Relaxed structures: Fm-3m NiSi2(111) on F-43m BP(111)A

3 cells of NiSi2(111) on 4 of BP(111)A, with [11-2] along [10-1]; the film is strained by −2.7% and −2.7% in the plane and +2.3% along its normal. The learned potential PET-MAD placed the film on the substrate, for up to three pairs of terminations. DFT then relaxed up to 6 Å on each side of the interface, with the rest of the substrate held and the rest of the film rigid, and the same atoms of each slab alone.

The interface (36 B, 12 Ni, 36 P and 24 Si atoms), relaxed in r2SCAN+rVV10:
108
Lattice="6.4021 0 0 3.201 5.5444 0 0 0 50.4" pbc="T T F"
B 1.61 0.911 7.647
P 4.811 2.786 8.249
P 0.058 0.032 8.447
P 1.616 2.717 8.442
P 3.149 0.051 8.467
B 4.801 1.017 9.013
B 3.273 3.666 9.026
B 6.343 3.663 9.01
B 1.589 0.945 9.401
P 4.814 0.921 11.042
P 3.205 3.694 11.041
P 6.403 3.687 11.034
P 1.611 0.925 11.231
B 3.219 1.847 11.736
B 6.388 1.848 11.743
B 4.801 4.602 11.736
B 8.004 4.621 11.698
P 3.201 1.848 13.691
P 6.402 1.848 13.691
P 4.802 4.62 13.691
P 8.003 4.62 13.691
B 0 0 14.344
B 3.201 0 14.344
B 1.601 2.772 14.344
B 4.802 2.772 14.344
P 0 0 16.304
P 3.201 0 16.304
P 1.601 2.772 16.304
P 4.802 2.772 16.304
B 1.601 0.924 16.958
B 4.802 0.924 16.958
B 3.201 3.696 16.958
B 6.402 3.696 16.958
P 1.601 0.924 18.918
P 4.802 0.924 18.918
P 3.201 3.696 18.918
P 6.402 3.696 18.918
B 3.201 1.848 19.572
B 6.402 1.848 19.572
B 4.802 4.62 19.572
B 8.003 4.62 19.572
P 3.201 1.848 21.532
P 6.402 1.848 21.532
P 4.802 4.62 21.532
P 8.003 4.62 21.532
B 0 0 22.185
B 3.201 0 22.185
B 1.601 2.772 22.185
B 4.802 2.772 22.185
P 0 0 24.145
P 3.201 0 24.145
P 1.601 2.772 24.145
P 4.802 2.772 24.145
B 1.601 0.924 24.799
B 4.802 0.924 24.799
B 3.201 3.696 24.799
B 6.402 3.696 24.799
P 1.617 0.918 26.739
P 4.799 0.911 26.784
P 3.191 3.708 26.757
P 6.416 3.671 26.768
B 6.424 1.8 27.414
B 3.2 1.872 27.393
B 4.811 4.614 27.353
B 7.993 4.611 27.487
P 3.204 1.91 29.345
P 4.883 4.574 29.273
P 6.437 1.817 29.386
P 7.873 4.559 29.535
B 4.87 2.763 29.925
B 3.128 0.099 30.001
B 7.96 2.713 30.164
Si 3.254 5.394 30.514
Si 2.302 0.917 31.78
Si 5.234 2.908 31.898
Ni 7.521 2.824 32.426
Ni 4.116 4.823 32.604
Ni 4.304 0.998 32.766
Si 3.185 2.883 33.32
Si 6.395 4.667 33.324
Si 6.401 1.082 33.448
Si 7.504 2.843 34.794
Si 4.25 4.71 34.873
Si 4.305 0.964 34.96
Ni 3.214 2.831 35.713
Ni 6.404 4.652 35.708
Ni 6.443 1.022 35.79
Si 2.164 0.982 36.539
Si 8.554 4.687 36.524
Si 5.338 2.843 36.553
Si 6.415 0.981 38.062
Si 3.214 2.829 38.062
Si 6.415 4.677 38.062
Ni 2.145 0.981 38.866
Ni 5.346 2.829 38.866
Ni 8.547 4.677 38.866
Si 4.281 0.981 39.709
Si 7.482 2.829 39.709
Si 4.281 4.677 39.709
Si 2.146 0.984 41.236
Si 5.347 2.832 41.236
Si 8.548 4.68 41.236
Ni 4.279 0.985 42.007
Ni 7.48 2.833 42.007
Ni 4.279 4.681 42.007
Si 6.414 0.986 42.809
Si 3.213 2.834 42.809
Si 6.414 4.682 42.809

The strained slab of Fm-3m NiSi2(111) alone (12 Ni and 24 Si atoms), relaxed in r2SCAN+rVV10:
36
Lattice="6.4021 0 0 3.201 5.5444 0 0 0 25.6" pbc="T T F"
Si 2.179 0.949 7.346
Si 5.38 2.797 7.346
Si 8.581 4.645 7.346
Ni 4.312 0.95 8.104
Ni 7.513 2.798 8.104
Ni 4.312 4.646 8.104
Si 6.446 0.95 8.851
Si 3.245 2.798 8.851
Si 6.446 4.646 8.851
Si 4.312 0.95 10.388
Si 7.513 2.798 10.388
Si 4.312 4.646 10.388
Ni 6.444 0.953 11.221
Ni 3.244 2.801 11.221
Ni 6.444 4.649 11.221
Si 2.176 0.954 12.035
Si 5.377 2.802 12.035
Si 8.578 4.65 12.035
Si 6.446 0.951 13.554
Si 3.245 2.799 13.554
Si 6.446 4.647 13.554
Ni 2.176 0.951 14.358
Ni 5.377 2.799 14.358
Ni 8.578 4.647 14.358
Si 4.311 0.951 15.201
Si 7.512 2.799 15.201
Si 4.311 4.647 15.201
Si 2.176 0.954 16.728
Si 5.377 2.802 16.728
Si 8.578 4.65 16.728
Ni 4.31 0.954 17.499
Ni 7.511 2.803 17.499
Ni 4.31 4.651 17.499
Si 6.445 0.956 18.301
Si 3.244 2.804 18.301
Si 6.445 4.652 18.301

The interface (36 B, 12 Ni, 36 P and 24 Si atoms), relaxed in r2SCAN+rVV10:
108
Lattice="6.4021 0 0 3.201 5.5444 0 0 0 50.4" pbc="T T F"
P 0.039 0.028 7.542
P 3.163 0.027 7.538
P 1.603 2.727 7.533
B 4.802 0.482 8.402
B 1.602 0.927 8.362
B 2.812 3.923 8.398
B 6.796 3.922 8.4
P 1.602 0.925 10.284
P 4.803 0.929 10.28
P 3.204 3.696 10.277
P 6.403 3.696 10.278
B 3.196 1.846 10.925
B 6.41 1.846 10.925
B 4.803 4.628 10.923
B 8.003 4.621 10.959
P 3.201 1.848 12.896
P 6.402 1.848 12.896
P 4.802 4.62 12.896
P 8.003 4.62 12.896
B 0 0 13.549
B 3.201 0 13.549
B 1.601 2.772 13.549
B 4.802 2.772 13.549
P 0 0 15.509
P 3.201 0 15.509
P 1.601 2.772 15.509
P 4.802 2.772 15.509
B 1.601 0.924 16.163
B 4.802 0.924 16.163
B 3.201 3.696 16.163
B 6.402 3.696 16.163
P 1.601 0.924 18.123
P 4.802 0.924 18.123
P 3.201 3.696 18.123
P 6.402 3.696 18.123
B 3.201 1.848 18.776
B 6.402 1.848 18.776
B 4.802 4.62 18.776
B 8.003 4.62 18.776
P 3.201 1.848 20.736
P 6.402 1.848 20.736
P 4.802 4.62 20.736
P 8.003 4.62 20.736
B 0 0 21.39
B 3.201 0 21.39
B 1.601 2.772 21.39
B 4.802 2.772 21.39
P 0 0 23.35
P 3.201 0 23.35
P 1.601 2.772 23.35
P 4.802 2.772 23.35
B 1.601 0.924 24.003
B 4.802 0.924 24.003
B 3.201 3.696 24.003
B 6.402 3.696 24.003
P 1.609 0.905 25.966
P 4.8 0.894 25.969
P 3.217 3.675 25.98
P 6.407 3.678 25.956
B 3.204 1.824 26.635
B 6.402 1.829 26.582
B 4.825 4.606 26.64
B 8.008 4.578 26.621
P 6.398 1.808 28.52
P 3.202 1.802 28.614
P 8.011 4.542 28.59
P 4.847 4.603 28.63
B 4.813 2.732 29.203
B 3.204 5.505 29.166
B 1.574 2.684 29.273
B 6.471 5.515 29.296
P 6.273 0.198 31.079
Si 4.776 2.814 31.215
Si 3.846 0.06 31.296
Si 7.622 2.234 31.286
Ni 3.886 4.35 32.548
Ni 3.19 1.872 32.623
Ni 6.381 3.712 32.622
Si 2.235 0.061 33.486
Si 8.423 3.634 33.487
Si 5.283 1.925 33.61
Si 3.199 5.529 34.634
Si 3.16 1.902 34.972
Si 6.36 3.748 34.974
Ni 2.077 0.063 35.845
Ni 8.494 3.766 35.847
Ni 5.288 1.905 35.902
Si 4.221 0.053 36.671
Si 7.427 1.905 36.671
Si 4.212 3.774 36.667
Si 2.088 0.058 38.185
Si 5.289 1.906 38.185
Si 8.49 3.754 38.185
Ni 4.22 0.059 38.989
Ni 7.421 1.907 38.989
Ni 4.22 3.755 38.989
Si 6.355 0.058 39.833
Si 3.154 1.906 39.833
Si 6.356 3.754 39.833
Si 4.22 0.062 41.359
Si 7.421 1.91 41.359
Si 4.22 3.758 41.359
Ni 6.354 0.062 42.13
Ni 3.153 1.91 42.13
Ni 6.354 3.758 42.13
Si 2.087 0.063 42.932
Si 5.288 1.911 42.932
Si 8.489 3.76 42.932
